Relaxed surfaces of Zn4Se3S (P-43m)

Miller indices refer to the conventional cell with roughly a = 5.7 Å. A slab's termination, or an adsorbate's site, needn't be the most stable one. Unless it was free, the lattice is the bulk crystal's, which may come from another functional.

A (110) slab (3 S, 9 Se and 12 Zn atoms), relaxed in r2SCAN with the first 8 atoms held:
24
Lattice="5.5966 0 0 0 7.9149 0 0 0 23.8854" pbc="T T F"
S 0 0 10.927
Zn 4.234 1.927 10.927
Se 0 3.957 10.927
Zn 4.234 5.988 10.927
Zn 1.363 0 12.854
Se 2.798 1.979 12.906
Se 2.798 5.936 12.906
Zn 1.363 3.957 12.958
Se 0.113 0 6.789
S 0.061 3.957 6.935
Zn 4.603 2.012 7.413
Zn 4.603 5.903 7.413
Zn 1.296 0 8.921
Zn 1.358 3.957 8.857
Se 2.774 1.963 8.956
Se 2.774 5.952 8.956
S 5.559 3.957 14.849
Se 5.565 0 14.866
Zn 4.183 2.036 14.974
Zn 4.183 5.879 14.974
Zn 1.691 3.957 16.34
Zn 1.816 0 16.387
Se 2.882 2.019 17.032
Se 2.882 5.896 17.032

A (210) slab (10 S, 30 Se and 40 Zn atoms), relaxed in r2SCAN:
80
Lattice="11.1933 0 0 0 12.5145 0 0 0 26.4545" pbc="T T F"
Se 2.807 6.146 6.706
S 11.01 12.35 6.887
Zn 10.306 1.6 7.926
Zn 1.855 7.86 7.888
Se 0.101 3.762 8.039
Se 5.809 3.895 7.994
Se 2.886 10.006 8.014
Se 8.517 10.01 7.969
Zn 4.064 2.545 8.429
Zn 4.135 5.671 8.54
Zn 1.176 11.628 8.458
Zn 6.854 8.622 8.617
Zn 10.203 5.456 9.218
Zn 7.426 11.689 9.269
S 0.017 7.515 9.421
Se 2.627 1.153 9.5
Se 8.375 1.327 9.47
S 5.392 7.453 9.683
Zn 3.99 9.429 10.038
Zn 9.846 9.354 10.013
Zn 1.25 3.154 10.097
Zn 6.846 3.17 10.078
Se 2.806 4.989 10.658
Se 8.343 5.034 10.697
Se 5.554 11.26 10.721
Se 11.188 11.27 10.699
Zn 1.372 6.883 11.259
Zn 4.174 0.712 11.358
Zn 9.809 0.669 11.365
Zn 6.917 6.902 11.424
S 5.545 2.524 11.94
Se 8.377 8.782 11.941
S 11.144 2.516 11.976
Se 2.721 8.777 12.011
Zn 4.165 4.339 12.566
Zn 9.771 4.322 12.586
Zn 1.272 10.63 12.664
Zn 6.913 10.611 12.68
Se 8.357 0.004 13.229
Se 11.14 6.274 13.155
Se 2.76 12.511 13.225
Se 5.544 6.241 13.3
Zn 1.316 1.903 13.775
Zn 6.868 1.885 13.79
Zn 4.174 8.192 13.869
Zn 9.762 8.175 13.888
Se 8.318 3.738 14.443
Se 2.78 3.732 14.513
S 5.548 9.998 14.478
S 11.141 9.991 14.514
Zn 1.321 5.613 15.031
Zn 4.212 11.846 15.09
Zn 9.771 11.802 15.096
Zn 6.969 5.631 15.195
Se 11.151 1.255 15.734
Se 5.592 1.244 15.756
Se 2.746 7.48 15.757
Se 8.403 7.525 15.797
Zn 9.587 3.085 16.416
Zn 4.249 3.16 16.442
Zn 1.249 9.344 16.377
Zn 6.846 9.36 16.357
S 10.988 5.061 16.772
S 5.613 4.999 17.033
Se 2.779 11.187 16.985
Se 8.224 11.361 16.955
Zn 1.83 0.825 17.186
Zn 4.606 7.058 17.237
Zn 1.258 3.893 17.838
Zn 9.731 6.843 17.915
Zn 6.773 0.886 17.996
Zn 9.661 9.969 18.026
Se 8.483 2.509 18.44
Se 5.698 8.753 18.415
Se 2.921 2.505 18.486
Se 0.212 8.62 18.461
Zn 4.71 10.914 18.528
Zn 7.451 4.654 18.566
S 5.413 0.164 19.568
Se 8.403 6.369 19.748

A (100) slab (3 S, 9 Se and 12 Zn atoms), relaxed in r2SCAN with the first 12 atoms held:
24
Lattice="5.5966 0 0 0 5.5966 0 0 0 30.7299" pbc="T T F"
Zn 4.234 1.363 12.567
Zn 1.363 4.234 12.567
S 0 0 13.929
Se 2.798 2.798 13.929
Zn 1.363 1.363 15.292
Zn 4.234 4.234 15.292
Se 2.798 0 16.728
Se 0 2.798 16.728
Zn 4.234 1.363 18.163
Zn 1.363 4.234 18.163
S 0 0 19.526
Se 2.798 2.798 19.526
Zn 1.369 4.228 8.109
Se 2.952 2.645 8.176
S 5.469 0.127 8.365
Zn 1.387 1.399 9.678
Zn 4.197 4.209 9.678
Se 0.001 2.807 11.132
Se 2.789 5.595 11.132
Zn 1.356 1.354 20.907
Zn 4.243 4.241 20.907
Se 0.182 2.972 22.392
Se 2.624 5.414 22.392
Zn 4.152 1.445 22.565

A (331) slab (8 S, 24 Se and 32 Zn atoms), relaxed in r2SCAN with the first 32 atoms held:
64
Lattice="7.9149 0 0 3.9574 17.25 0 0 0 23.3075" pbc="T T F"
Zn 7.915 11.779 9.538
Zn 2.031 3.213 9.605
Zn 5.884 3.213 9.605
Zn 3.957 11.755 9.639
S 3.957 4.539 9.918
Se 7.915 4.539 9.918
Se 5.936 13.164 9.918
Se 9.894 13.164 9.918
Zn 7.915 17.226 10.822
Zn 2.031 8.661 10.889
Zn 5.884 8.661 10.889
Zn 3.957 17.203 10.923
Se 1.979 1.362 11.202
Se 5.936 1.362 11.202
S 3.957 9.987 11.202
Se 7.915 9.987 11.202
Zn 3.957 5.424 12.106
Zn 7.915 5.4 12.207
Zn 5.884 14.108 12.173
Zn 9.945 14.108 12.173
Se 1.979 6.809 12.486
Se 5.936 6.809 12.486
S 3.957 15.434 12.486
Se 7.915 15.434 12.486
Zn 3.957 10.871 13.39
Zn 1.927 2.305 13.457
Zn 5.988 2.305 13.457
Zn 7.915 10.847 13.491
Se 3.957 3.632 13.77
S 7.915 3.632 13.77
Se 5.936 12.257 13.77
Se 9.894 12.257 13.77
Se 2.022 2.529 7.201
Se 5.892 2.529 7.201
Se 3.957 11.195 7.198
S 7.915 11.082 7.286
Zn 5.962 10.004 7.511
Zn 9.868 10.004 7.511
Zn 3.957 1.243 7.574
Zn 7.915 1.392 7.552
Se 2.008 7.775 8.429
Se 5.907 7.775 8.429
Se 3.957 16.397 8.438
S 7.915 16.384 8.495
Zn 5.986 15.212 8.812
Zn 9.844 15.212 8.812
Zn 3.957 6.49 8.871
Zn 7.915 6.613 8.88
Zn 3.957 16.509 14.865
Zn 7.915 16.565 14.934
Zn 1.94 7.952 14.955
Zn 5.975 7.952 14.955
S 7.915 9.158 14.994
Se 1.956 0.612 15.134
Se 5.959 0.612 15.134
Se 3.957 9.241 15.129
Zn 7.915 5.065 15.579
Zn 3.957 5.176 15.64
Zn 5.966 13.792 15.652
Zn 9.863 13.792 15.652
S 7.915 14.68 16.311
Se 1.943 6.037 16.484
Se 5.972 6.037 16.484
Se 3.957 14.674 16.5

A (110) slab (6 S, 18 Se and 24 Zn atoms), relaxed in r2SCAN:
48
Lattice="7.9149 0 0 0 11.1933 0 0 0 25.9159" pbc="T T F"
Se 2.025 8.377 6.828
Se 5.89 8.377 6.828
Zn 0 9.333 7.493
Zn 3.957 9.478 7.575
Se 0 5.514 8.767
Zn 2.017 6.852 8.792
Zn 5.897 6.852 8.792
S 3.957 5.619 8.895
Se 0 0.097 8.96
S 3.957 0.072 9.061
Zn 2.034 1.2 9.535
Zn 5.881 1.2 9.535
Zn 3.957 4.451 10.813
Zn 0 4.476 10.886
Se 1.952 8.441 10.865
Se 5.963 8.441 10.865
Se 1.977 2.966 11.065
Se 5.937 2.966 11.065
Zn 3.957 9.783 11.07
Zn 0 9.872 11.119
S 0 5.701 12.934
Se 3.957 5.7 12.943
Zn 1.921 7.078 12.871
Zn 5.994 7.078 12.871
S 0 0.105 12.982
Se 3.957 0.103 12.973
Zn 1.921 1.482 13.045
Zn 5.994 1.482 13.045
Zn 3.957 4.186 14.846
Zn 0 4.276 14.797
Se 1.977 8.563 14.851
Se 5.937 8.563 14.851
Zn 0 10.073 15.03
Se 1.952 2.844 15.051
Se 5.963 2.844 15.051
Zn 3.957 10.047 15.103
Zn 2.034 6.797 16.381
Zn 5.881 6.797 16.381
S 3.957 5.668 16.855
S 3.957 0.022 17.021
Se 0 5.694 16.956
Zn 2.017 1.256 17.124
Zn 5.897 1.256 17.124
Se 0 11.111 17.149
Zn 3.957 3.881 18.341
Zn 0 3.736 18.423
Se 2.025 2.78 19.088
Se 5.89 2.78 19.088
